Relaxed structures: R-3m SrZrN2(10-14) on P42/mnm SnO2(100)

2 cells of SrZrN2(10-14) on 3 of SnO2(100), with [1-210] along [001]; the film is strained by +0.7% and −4.9% in the plane and +1.1% along its normal. The learned potential PET-MAD placed the film on the substrate, for up to three pairs of terminations. DFT then relaxed up to 6 Å on each side of the interface, with the rest of the substrate held and the rest of the film rigid, and the same atoms of each slab alone.

The interface (40 N, 48 O, 24 Sn, 20 Sr and 20 Zr atoms), relaxed in r2SCAN+rVV10:
152
Lattice="3.2048 0 0 0 14.2559 0 0 0 57.6" pbc="T T F"
O 3.204 1.725 7.168
O 3.204 6.477 7.168
O 3.204 11.229 7.168
Sn 1.601 2.321 8.202
Sn 1.601 7.073 8.202
Sn 1.601 11.825 8.202
O 0 3.425 9.061
O 0 8.177 9.061
O 0 12.929 9.061
O 1.601 0.973 9.719
O 1.601 5.725 9.719
O 1.601 10.477 9.719
Sn 3.203 0.005 10.604
Sn 3.203 4.757 10.604
Sn 3.203 9.509 10.604
O 1.601 3.822 11.512
O 1.601 8.574 11.512
O 1.601 13.326 11.512
O 0 1.451 12.063
O 0 6.203 12.063
O 0 10.955 12.063
Sn 1.602 2.376 12.976
Sn 1.602 7.128 12.976
Sn 1.602 11.88 12.976
O 0 3.299 13.899
O 0 8.052 13.899
O 0 12.803 13.899
O 1.602 0.923 14.428
O 1.602 5.676 14.428
O 1.602 10.427 14.428
Sn 0 0 15.352
Sn 0 4.752 15.352
Sn 0 9.504 15.352
O 1.602 3.828 16.275
O 1.602 8.58 16.275
O 1.602 13.332 16.275
O 0 1.452 16.804
O 0 6.204 16.804
O 0 10.956 16.804
Sn 1.602 2.376 17.728
Sn 1.602 7.128 17.728
Sn 1.602 11.88 17.728
O 0 3.299 18.651
O 0 8.052 18.651
O 0 12.803 18.651
O 1.602 0.923 19.18
O 1.602 5.676 19.18
O 1.602 10.427 19.18
Sn 0 0 20.104
Sn 0 4.752 20.104
Sn 0 9.504 20.104
O 1.621 3.783 21.021
O 1.6 8.674 21.049
O 1.599 13.302 21.019
O 0.024 6.353 21.353
O 0.045 1.342 21.639
O 3.184 10.912 21.715
Sn 1.603 7.147 22.373
Sn 1.68 2.325 22.545
Sn 1.567 11.977 22.533
O 0.106 3.236 23.393
O 3.165 7.962 23.42
O 1.833 5.518 23.5
O 3.159 12.726 23.57
O 1.569 0.964 24.178
Sn 0.278 4.881 24.646
Sn 3.116 0.063 25.226
O 1.421 9.55 25.165
Sn 3.017 8.336 25.464
O 1.918 4.043 25.592
O 0.86 6.609 25.715
O 1.493 13.163 25.861
N 3.036 0.98 27.324
Sr 1.406 10.638 27.346
Sr 1.279 3.15 27.551
N 2.848 8.348 27.593
Zr 1.398 6.634 27.943
Zr 1.435 13.806 28.02
N 2.957 5.235 28.161
N 3.03 12.358 28.206
N 1.385 6.734 30.128
Sr 3.008 8.808 30.145
N 1.421 13.908 30.17
Sr 3.01 1.664 30.319
Zr 2.99 5.137 30.316
Zr 3.016 12.239 30.351
N 1.395 3.61 30.485
N 1.411 10.778 30.513
N 3.006 5.09 32.62
N 3.006 12.217 32.62
Zr 1.401 3.552 32.765
Sr 1.403 7.108 32.778
Zr 1.401 10.68 32.765
Sr 1.403 14.236 32.778
N 3.005 1.998 32.937
N 3.005 9.126 32.937
N 1.404 3.473 35.084
N 1.404 10.601 35.084
Zr 3.004 1.936 35.228
Sr 3.006 5.491 35.242
Zr 3.004 9.064 35.228
Sr 3.006 12.619 35.242
N 1.402 0.382 35.401
N 1.402 7.509 35.401
N 3.006 1.857 37.548
N 3.006 8.985 37.548
Zr 1.401 0.319 37.692
Sr 1.403 3.875 37.706
Zr 1.401 7.447 37.692
Sr 1.403 11.003 37.706
N 3.005 5.893 37.865
N 3.005 13.021 37.865
N 1.404 0.24 40.011
N 1.404 7.368 40.011
Sr 3.006 2.258 40.17
Zr 3.004 5.831 40.156
Sr 3.006 9.386 40.17
Zr 3.004 12.959 40.156
N 1.402 4.277 40.329
N 1.402 11.405 40.329
N 3.006 5.752 42.476
N 3.006 12.88 42.476
Sr 1.403 0.642 42.633
Zr 1.401 4.214 42.62
Sr 1.403 7.77 42.633
Zr 1.401 11.342 42.62
N 3.005 2.66 42.793
N 3.005 9.788 42.793
N 1.404 4.135 44.939
N 1.404 11.263 44.939
Zr 3.004 2.598 45.084
Sr 3.006 6.153 45.098
Zr 3.004 9.726 45.084
Sr 3.006 13.281 45.098
N 1.402 1.044 45.257
N 1.402 8.172 45.257
N 3.004 2.51 47.404
N 3.004 9.637 47.404
Sr 1.403 4.486 47.53
Sr 1.403 11.614 47.53
Zr 1.401 1.028 47.554
Zr 1.401 8.155 47.554
N 3.001 6.547 47.679
N 3.001 13.675 47.679
N 1.401 0.874 49.782
Zr 3.002 6.427 49.785
N 1.401 8.002 49.782
Zr 3.002 13.554 49.785
N 1.399 4.944 49.987
N 1.399 12.071 49.987
Sr 3.007 2.858 50.228
Sr 3.007 9.986 50.228

The strained slab of R-3m SrZrN2(10-14) alone (40 N, 20 Sr and 20 Zr atoms), relaxed in r2SCAN+rVV10:
80
Lattice="3.2048 0 0 0 14.2559 0 0 0 35.84" pbc="T T F"
Sr 1.588 3.556 6.613
Sr 1.588 10.684 6.613
N 3.191 1.467 6.853
N 3.19 8.595 6.853
N 3.19 5.538 7.062
Zr 1.589 7.117 7.059
N 3.191 12.666 7.063
Zr 1.587 14.245 7.059
N 1.589 6.991 9.16
N 1.587 14.119 9.159
Sr 3.19 1.929 9.314
Zr 3.19 5.388 9.281
Sr 3.191 9.057 9.314
Zr 3.191 12.516 9.281
N 1.588 3.906 9.444
N 1.588 11.034 9.444
N 3.192 5.361 11.606
N 3.192 12.489 11.606
Sr 1.589 0.251 11.764
Zr 1.587 3.824 11.751
Sr 1.589 7.379 11.764
Zr 1.587 10.952 11.751
N 3.19 2.269 11.924
N 3.19 9.397 11.924
N 1.589 3.745 14.07
N 1.589 10.872 14.07
Zr 3.189 2.207 14.215
Sr 3.191 5.763 14.228
Zr 3.189 9.335 14.215
Sr 3.191 12.891 14.228
N 1.588 0.653 14.388
N 1.588 7.781 14.388
N 3.192 2.128 16.534
N 3.192 9.256 16.534
Zr 1.587 0.591 16.679
Sr 1.589 4.146 16.692
Zr 1.587 7.719 16.679
Sr 1.589 11.274 16.692
N 3.19 6.165 16.852
N 3.19 13.293 16.852
N 1.589 0.512 18.998
N 1.589 7.64 18.998
Zr 3.189 6.102 19.143
Zr 3.189 13.23 19.143
Sr 3.191 2.53 19.156
Sr 3.191 9.658 19.156
N 1.588 4.548 19.316
N 1.588 11.676 19.316
N 3.192 6.023 21.462
N 3.192 13.151 21.462
Sr 1.589 0.913 21.62
Zr 1.587 4.486 21.607
Sr 1.589 8.041 21.62
Zr 1.587 11.614 21.607
N 3.19 2.932 21.78
N 3.19 10.06 21.78
N 1.589 4.407 23.926
N 1.589 11.535 23.926
Zr 3.189 2.869 24.071
Sr 3.191 6.425 24.084
Zr 3.189 9.997 24.071
Sr 3.191 13.553 24.084
N 1.588 1.315 24.244
N 1.588 8.443 24.244
N 3.19 2.781 26.391
N 3.19 9.909 26.391
Zr 1.586 1.299 26.541
Sr 1.589 4.757 26.517
Zr 1.586 8.427 26.541
Sr 1.589 11.885 26.517
N 3.187 6.818 26.666
N 3.187 13.946 26.666
N 1.586 1.145 28.768
Zr 3.188 6.698 28.772
N 1.586 8.273 28.768
Zr 3.188 13.826 28.772
N 1.585 5.215 28.974
N 1.585 12.343 28.974
Sr 3.192 3.129 29.215
Sr 3.192 10.257 29.215
